Relaxed structures from a DFT study of these cases, among others:
- the reaction Mg(acac)* + F* + Hacac(g) → Mg(acac)2* + HF(g) at a top Mg atom (originally bonded to 5 F) on MgF2(110)
- the reaction Mg(acac)2* → Mg vacancy + Mg(acac)2(g) at a top Mg atom (originally bonded to 5 F) on MgF2(110)
- the reaction Mg* + 2 F* → Mg vacancy + MgF2(g) at a top Mg atom (originally bonded to 5 F) on MgF2(110)
- the reaction Mg* + 2 F* + 2 Hacac(g) → Mg vacancy + Mg(acac)2(g) + 2 HF(g) at a top Mg atom (originally bonded to 5 F) on MgF2(110)
- the vacancy left by removing a top Mg atom (originally bonded to 5 F) and 2 F on MgF2(110)
- the etch reaction MgF2(s) + 2 Hacac(g) → Mg(acac)2(g) + 2 HF(g) of bulk MgF2 (P42/mnm)
- the reaction Mg(acac)* + F* + Sn(acac)2(g) → Mg(acac)2* + SnF(acac)(g) at a top Mg atom (originally bonded to 5 F) on MgF2(110)
- the reaction Mg* + 2 F* + 2 Sn(acac)2(g) → Mg vacancy + Mg(acac)2(g) + 2 SnF(acac)(g) at a top Mg atom (originally bonded to 5 F) on MgF2(110)

They can include metastable forms and reference structures, such as a clean host or a free molecule. Learned potentials proposed many of the starting structures, and made any amorphous part.

A slab (C10F94H14Mg48O4), relaxed in r2SCAN+rVV10 with the first 40 atoms held:
170
Lattice="13.0206 0 0 6.5103 12.1487 0 0 0 30" pbc="T T F"
F 0.002 -0.001 6
F 6.512 -0.001 6
F 6.512 3.036 6
F 13.023 3.036 6
F 6.512 6.074 6
F 13.022 6.073 6
F 6.512 9.111 6
F 13.022 9.111 6
Mg 6.51 1.518 7.135
Mg 13.02 1.518 7.135
Mg 6.51 4.555 7.135
Mg 13.02 4.555 7.135
Mg 6.51 7.592 7.135
Mg 13.02 7.592 7.135
Mg 6.51 10.629 7.135
Mg 13.02 10.629 7.135
F 2.028 1.517 7.167
F 4.482 1.518 7.162
F 8.538 1.517 7.167
F 10.992 1.518 7.162
F 4.481 4.555 7.162
F 8.538 4.554 7.167
F 10.992 4.554 7.162
F 15.048 4.555 7.167
F 4.481 7.592 7.163
F 8.538 7.591 7.167
F 10.992 7.591 7.162
F 15.048 7.592 7.167
F 8.538 10.629 7.167
F 10.992 10.629 7.162
F 15.048 10.629 7.167
F 17.503 10.629 7.162
Mg 3.255 -0.001 7.346
Mg 9.765 -0.001 7.346
Mg 3.255 3.036 7.346
Mg 9.765 3.036 7.346
Mg 3.255 6.074 7.346
Mg 9.765 6.073 7.346
Mg 9.765 9.11 7.346
Mg 16.275 9.111 7.346
F 0.005 0.001 8.544
F 6.516 0.007 8.544
F 13.024 3.039 8.544
F 6.515 6.07 8.545
F 13.027 6.072 8.545
F 6.517 9.106 8.542
F 13.029 9.106 8.546
F 6.515 3.038 8.555
F 16.26 9.102 9.25
F 3.25 0.029 9.283
F 9.737 0.002 9.251
F 3.245 3.017 9.295
F 9.736 3.04 9.253
F 3.242 6.05 9.265
F 9.738 6.074 9.252
F 9.744 9.125 9.255
Mg 13.012 0.002 10.521
Mg 9.755 1.518 10.518
F 11.704 1.517 10.481
Mg 6.493 3.041 10.533
Mg 13.005 3.035 10.518
F 5.21 4.555 10.524
Mg 9.755 4.559 10.518
F 11.706 4.562 10.49
Mg 6.489 6.078 10.513
Mg 13.006 6.072 10.521
F 5.206 7.596 10.495
Mg 9.756 7.597 10.512
F 11.714 7.587 10.496
F 14.317 7.579 10.548
Mg 16.273 7.581 10.515
Mg 6.502 9.118 10.515
Mg 13.012 9.103 10.527
F 7.797 10.63 10.549
F 11.725 10.62 10.507
F 14.314 10.621 10.524
Mg 16.267 10.627 10.511
F 18.218 10.626 10.482
Mg 13.008 12.14 10.511
F 1.285 1.527 10.579
F 5.219 1.525 10.568
F 7.796 1.531 10.562
Mg 3.244 4.529 10.574
F 7.794 4.56 10.568
F 14.304 4.557 10.568
F 7.793 7.584 10.555
Mg 9.763 10.652 10.56
Mg 3.251 1.528 10.667
F 9.775 3.041 11.79
F 3.321 6.083 11.812
F 9.764 6.07 11.796
F 9.791 9.083 11.777
F 16.279 9.111 11.781
F 16.267 12.147 11.791
F 3.321 3.098 11.924
F 9.804 12.114 11.862
F 12.874 3.047 12.482
F 6.411 6.065 12.517
F 12.935 6.097 12.508
F 6.428 9.102 12.495
F 13.005 9.086 12.513
F 13.047 12.117 12.484
F 19.384 12.123 12.485
F 6.485 3.09 12.569
F 1.906 1.458 13.598
Mg 9.727 -0.001 13.695
Mg 9.79 3.039 13.688
F 14.993 4.584 13.691
Mg 9.727 6.09 13.702
Mg 16.199 6.097 13.708
Mg 9.762 9.131 13.682
Mg 16.258 9.125 13.68
Mg 6.464 1.464 13.807
F 4.494 1.557 13.805
F 8.514 7.616 13.808
F 8.476 10.567 13.755
F 11.014 10.587 13.813
F 8.503 1.549 13.862
F 10.95 1.501 13.93
Mg 12.986 1.495 13.877
F 8.518 4.527 13.885
Mg 6.514 4.611 13.886
F 10.96 4.591 13.934
Mg 12.995 4.552 13.862
F 4.467 7.61 13.897
Mg 6.5 7.633 13.89
Mg 12.991 7.588 13.93
F 15.016 7.629 13.86
Mg 6.489 10.635 13.885
Mg 12.988 10.605 13.917
F 15.019 10.628 13.88
F 17.466 10.633 13.92
Mg 9.738 12.143 13.878
Mg 3.092 2.956 13.976
F 10.965 7.582 13.967
O 4.458 4.729 14.567
F 6.54 0.01 15.031
F 12.946 3.034 15.009
F 6.703 6.124 15.05
F 19.5 12.137 15.043
F 13.109 6.046 15.061
F 6.48 9.124 15.066
F 13.029 9.099 15.082
O 6.484 3.007 15.178
O 3.169 0 15.808
O 2.716 2.856 15.883
C 4.447 4.879 15.887
H 15.555 5.871 16.017
H 3.99 6.925 16.115
C 6.026 3.067 16.369
C 3.559 5.961 16.406
C 2.426 0.04 16.829
C 5.18 4.113 16.764
H 7.895 10.344 16.776
C 2.043 2.515 16.902
H 5.736 1.115 17.048
H 13.925 4.323 16.969
H 7.395 1.649 17.187
C 6.363 1.974 17.316
C 1.911 1.213 17.398
H 3.486 5.948 17.49
H 9.485 10.258 17.545
C 8.582 10.865 17.451
C 14.388 3.624 17.666
H 4.968 4.231 17.817
H 15.14 4.166 18.248
H 1.288 1.093 18.273
H 6.163 2.252 18.348
H 13.636 3.249 18.357
H 8.102 10.965 18.423

A slab (C10F94H14Mg48O4), relaxed in r2SCAN+rVV10 with the first 40 atoms held:
170
Lattice="13.0206 0 0 6.5103 12.1487 0 0 0 30" pbc="T T F"
F 0.002 -0.001 6
F 6.512 -0.001 6
F 6.512 3.036 6
F 13.023 3.036 6
F 6.512 6.074 6
F 13.022 6.073 6
F 6.512 9.111 6
F 13.022 9.111 6
Mg 6.51 1.518 7.135
Mg 13.02 1.518 7.135
Mg 6.51 4.555 7.135
Mg 13.02 4.555 7.135
Mg 6.51 7.592 7.135
Mg 13.02 7.592 7.135
Mg 6.51 10.629 7.135
Mg 13.02 10.629 7.135
F 2.028 1.517 7.167
F 4.482 1.518 7.162
F 8.538 1.517 7.167
F 10.992 1.518 7.162
F 4.481 4.555 7.162
F 8.538 4.554 7.167
F 10.992 4.554 7.162
F 15.048 4.555 7.167
F 4.481 7.592 7.163
F 8.538 7.591 7.167
F 10.992 7.591 7.162
F 15.048 7.592 7.167
F 8.538 10.629 7.167
F 10.992 10.629 7.162
F 15.048 10.629 7.167
F 17.503 10.629 7.162
Mg 3.255 -0.001 7.346
Mg 9.765 -0.001 7.346
Mg 3.255 3.036 7.346
Mg 9.765 3.036 7.346
Mg 3.255 6.074 7.346
Mg 9.765 6.073 7.346
Mg 9.765 9.11 7.346
Mg 16.275 9.111 7.346
F 6.519 3.035 8.547
F 13.008 3.038 8.547
F 6.518 6.078 8.541
F 13.015 6.075 8.546
F 6.509 9.11 8.548
F 13.018 9.11 8.548
F 13.021 12.147 8.546
F 19.518 12.144 8.541
F 3.256 0.009 9.266
F 3.257 3.037 9.269
F 9.767 3.036 9.258
F 3.259 6.064 9.269
F 9.768 6.076 9.261
F 9.771 9.11 9.259
F 16.274 9.108 9.26
F 16.277 12.145 9.26
F 1.268 1.503 10.534
F 7.815 1.511 10.52
Mg 9.764 1.515 10.519
F 11.712 1.518 10.524
Mg 6.512 3.036 10.52
Mg 13.022 3.037 10.518
F 5.243 4.568 10.539
F 7.819 4.556 10.52
Mg 9.768 4.557 10.519
F 11.717 4.561 10.524
Mg 6.522 6.085 10.508
Mg 13.024 6.081 10.518
F 5.219 7.597 10.542
F 7.819 7.606 10.51
Mg 9.769 7.593 10.531
F 11.719 7.596 10.53
F 14.309 7.605 10.527
Mg 16.273 7.592 10.536
Mg 6.511 9.111 10.53
Mg 13.021 9.111 10.53
F 7.803 10.625 10.535
Mg 9.769 10.627 10.529
F 11.734 10.617 10.529
F 14.323 10.626 10.525
Mg 16.273 10.628 10.53
F 18.223 10.615 10.511
Mg 13.018 12.141 10.519
Mg 19.519 12.136 10.509
Mg 3.246 1.511 10.608
F 5.232 1.516 10.564
Mg 3.265 4.562 10.612
F 14.3 4.559 10.561
F 9.766 0.011 11.824
F 3.244 3.035 11.788
F 9.764 3.036 11.808
F 9.763 6.062 11.824
F 16.228 6.154 11.825
F 9.768 9.095 11.815
F 16.272 9.129 11.816
F 9.811 12.064 11.815
F 6.715 3.02 12.535
F 12.829 3.055 12.533
F 6.655 6.139 12.488
F 12.938 6.114 12.509
F 6.516 9.114 12.533
F 13.024 9.112 12.536
F 13.118 12.108 12.509
F 19.383 12.081 12.49
F 1.921 1.508 13.295
F 4.586 4.542 13.294
F 4.557 1.535 13.555
F 14.987 4.531 13.601
Mg 9.765 3.038 13.7
Mg 9.758 6.086 13.729
Mg 16.27 9.071 13.721
Mg 9.775 9.154 13.719
Mg 16.285 12.137 13.73
Mg 3.22 0.114 13.78
Mg 6.492 1.494 13.82
Mg 13.064 1.481 13.772
Mg 3.257 3.03 13.829
Mg 6.465 4.593 13.772
Mg 13.043 4.583 13.817
Mg 3.303 5.962 13.798
F 4.498 7.578 13.918
Mg 6.512 7.604 13.927
F 10.995 7.602 13.944
Mg 13.04 7.596 13.936
Mg 6.515 10.624 13.934
Mg 13.007 10.628 13.934
F 8.532 10.653 13.927
F 8.542 1.528 14.003
F 11.006 1.534 13.984
F 8.527 4.541 13.989
F 10.991 4.547 13.992
F 8.548 7.612 13.969
F 15.059 7.556 13.961
F 15.05 10.622 13.951
F 17.497 10.614 13.972
F 10.987 10.671 13.954
F 0.081 0.049 15.035
F 6.437 6.033 15.03
F 6.476 0.039 15.063
O 13.356 3.006 15.135
O 6.157 3.073 15.136
F 13.044 6.036 15.063
F 6.512 9.112 15.1
F 13.019 9.113 15.095
O 2.933 1.531 15.485
O 3.638 4.701 15.51
C 13.471 2.996 16.422
C 6.057 3.112 16.426
C 2.427 1.445 16.641
C 4.198 4.806 16.636
H 6.939 1.23 16.841
H 12.497 4.831 16.824
H 8.053 2.586 16.929
H 11.451 3.42 16.925
C 1.393 2.269 17.139
C 5.176 3.914 17.14
C 7.037 2.264 17.179
C 12.448 3.796 17.171
H 4.435 6.826 17.156
H 4.026 0.211 17.342
H 15.787 6.245 17.313
H 8.949 11.581 17.255
C 2.96 0.357 17.525
C 3.812 5.985 17.48
H 1.235 2.23 18.208
H 12.589 3.756 18.248
H 5.359 3.97 18.205
H 6.902 2.322 18.257
H 4.002 5.823 18.54
H 2.773 0.544 18.581

A slab (C10F94H14Mg48O4), relaxed in r2SCAN+rVV10 with the first 40 atoms held:
170
Lattice="13.0206 0 0 6.5103 12.1487 0 0 0 30" pbc="T T F"
F 0.002 -0.001 6
F 6.512 -0.001 6
F 6.512 3.036 6
F 13.023 3.036 6
F 6.512 6.074 6
F 13.022 6.073 6
F 6.512 9.111 6
F 13.022 9.111 6
Mg 6.51 1.518 7.135
Mg 13.02 1.518 7.135
Mg 6.51 4.555 7.135
Mg 13.02 4.555 7.135
Mg 6.51 7.592 7.135
Mg 13.02 7.592 7.135
Mg 6.51 10.629 7.135
Mg 13.02 10.629 7.135
F 2.028 1.517 7.167
F 4.482 1.518 7.162
F 8.538 1.517 7.167
F 10.992 1.518 7.162
F 4.481 4.555 7.162
F 8.538 4.554 7.167
F 10.992 4.554 7.162
F 15.048 4.555 7.167
F 4.481 7.592 7.163
F 8.538 7.591 7.167
F 10.992 7.591 7.162
F 15.048 7.592 7.167
F 8.538 10.629 7.167
F 10.992 10.629 7.162
F 15.048 10.629 7.167
F 17.503 10.629 7.162
Mg 3.255 -0.001 7.346
Mg 9.765 -0.001 7.346
Mg 3.255 3.036 7.346
Mg 9.765 3.036 7.346
Mg 3.255 6.074 7.346
Mg 9.765 6.073 7.346
Mg 9.765 9.11 7.346
Mg 16.275 9.111 7.346
F 6.519 3.035 8.547
F 13.008 3.038 8.547
F 6.518 6.078 8.542
F 13.015 6.074 8.546
F 6.508 9.11 8.549
F 13.018 9.111 8.547
F 13.022 12.147 8.546
F 19.518 12.144 8.541
F 3.256 0.008 9.267
F 3.257 3.037 9.269
F 9.767 3.036 9.258
F 3.259 6.064 9.268
F 9.768 6.076 9.261
F 9.771 9.111 9.259
F 16.274 9.109 9.26
F 16.277 12.145 9.261
F 1.268 1.504 10.535
F 7.815 1.511 10.52
Mg 9.764 1.516 10.519
F 11.712 1.517 10.524
Mg 6.511 3.036 10.52
Mg 13.022 3.037 10.519
F 5.243 4.568 10.539
F 7.82 4.556 10.521
Mg 9.768 4.557 10.519
F 11.717 4.561 10.523
Mg 6.522 6.085 10.509
Mg 13.024 6.081 10.517
F 5.219 7.597 10.542
F 7.819 7.605 10.511
Mg 9.769 7.593 10.531
F 11.719 7.596 10.529
F 14.309 7.605 10.526
Mg 16.273 7.592 10.535
Mg 6.511 9.111 10.531
Mg 13.021 9.111 10.529
F 7.802 10.624 10.537
Mg 9.769 10.628 10.531
F 11.734 10.616 10.529
F 14.323 10.626 10.525
Mg 16.273 10.628 10.53
F 18.223 10.615 10.512
Mg 13.018 12.141 10.518
Mg 19.519 12.136 10.509
Mg 3.246 1.511 10.609
F 5.232 1.515 10.564
Mg 3.265 4.562 10.611
F 14.3 4.559 10.561
F 9.766 0.011 11.824
F 3.249 3.036 11.789
F 9.765 3.036 11.808
F 9.764 6.062 11.825
F 16.229 6.154 11.823
F 9.768 9.094 11.815
F 16.272 9.128 11.815
F 9.811 12.065 11.818
F 6.713 3.02 12.535
F 12.826 3.054 12.534
F 6.656 6.139 12.489
F 12.935 6.113 12.508
F 6.514 9.113 12.535
F 13.024 9.111 12.535
F 13.115 12.108 12.508
F 19.385 12.081 12.49
F 1.922 1.514 13.296
F 4.587 4.547 13.297
F 4.554 1.537 13.564
F 14.984 4.533 13.591
Mg 9.766 3.037 13.7
Mg 9.759 6.086 13.73
Mg 16.269 9.07 13.719
Mg 9.775 9.153 13.719
Mg 16.285 12.137 13.73
Mg 3.218 0.114 13.786
Mg 6.492 1.493 13.819
Mg 13.065 1.481 13.772
Mg 3.256 3.033 13.829
Mg 6.466 4.592 13.774
Mg 13.043 4.582 13.818
Mg 3.3 5.961 13.795
F 4.495 7.576 13.921
Mg 6.511 7.602 13.929
F 10.994 7.602 13.945
Mg 13.039 7.595 13.934
Mg 6.514 10.623 13.934
Mg 13.006 10.627 13.932
F 15.049 10.622 13.949
F 8.531 10.651 13.928
F 8.542 1.527 14
F 11.006 1.534 13.985
F 8.527 4.541 13.989
F 10.991 4.546 13.995
F 8.548 7.61 13.971
F 15.058 7.555 13.959
F 17.496 10.613 13.972
F 10.987 10.669 13.955
F 0.08 0.048 15.035
F 6.435 6.03 15.033
F 6.477 0.036 15.061
O 13.362 3.005 15.135
O 6.163 3.069 15.136
F 13.046 6.036 15.062
F 6.512 9.111 15.101
F 13.02 9.112 15.094
O 2.92 1.488 15.492
O 3.625 4.668 15.508
C 13.474 2.99 16.423
C 6.057 3.099 16.426
C 2.4 1.4 16.641
C 4.18 4.772 16.637
H 6.941 1.219 16.84
H 12.522 4.836 16.83
H 8.054 2.576 16.93
H 11.459 3.437 16.924
C 1.382 2.245 17.139
C 5.165 3.889 17.139
H 4.339 6.806 17.129
C 7.039 2.253 17.179
C 12.461 3.8 17.173
H 8.875 11.525 17.213
H 3.96 0.127 17.362
H 15.731 6.148 17.363
C 2.893 0.286 17.517
C 3.773 5.939 17.487
H 1.221 2.205 18.208
H 5.342 3.94 18.205
H 6.901 2.31 18.257
H 12.6 3.753 18.25
H 4.016 5.799 18.539
H 2.679 0.454 18.571
